Relaxed structures: CrMn2Ni

In CrMn2Ni, one Ni atom in 8 was replaced by Co or Au. All runs used one cell of 32 atoms, in which the atoms and the lattice relaxed.

Co substituting for Ni in CrMn2Ni (Fm-3m), 1 in 8, spin-polarized, relaxed in PBEsol (doubtful):
{"group": "Fm-3m", "cell": {"a": 11.287}, "sites": [["Co", "4b", 0, 0, 0.5], ["Cr", "8c", 0.25, 0.25, 0.25], ["Cr", "24e", 0, 0, 0.2491], ["Mn", "32f", 0.1244, 0.1244, 0.3756], ["Mn", "32f", 0.1251, 0.1251, 0.1251], ["Ni", "4a", 0, 0, 0], ["Ni", "24d", 0, 0.25, 0.25]]}

Au substituting for Ni in CrMn2Ni (Fm-3m), 1 in 8, spin-polarized, relaxed in PBEsol (doubtful):
{"group": "Fm-3m", "cell": {"a": 11.384}, "sites": [["Au", "4b", 0, 0, 0.5], ["Cr", "8c", 0.25, 0.25, 0.25], ["Cr", "24e", 0, 0, 0.2486], ["Mn", "32f", 0.1242, 0.1242, 0.1242], ["Mn", "32f", 0.1303, 0.1303, 0.3697], ["Ni", "4a", 0, 0, 0], ["Ni", "24d", 0, 0.25, 0.25]]}
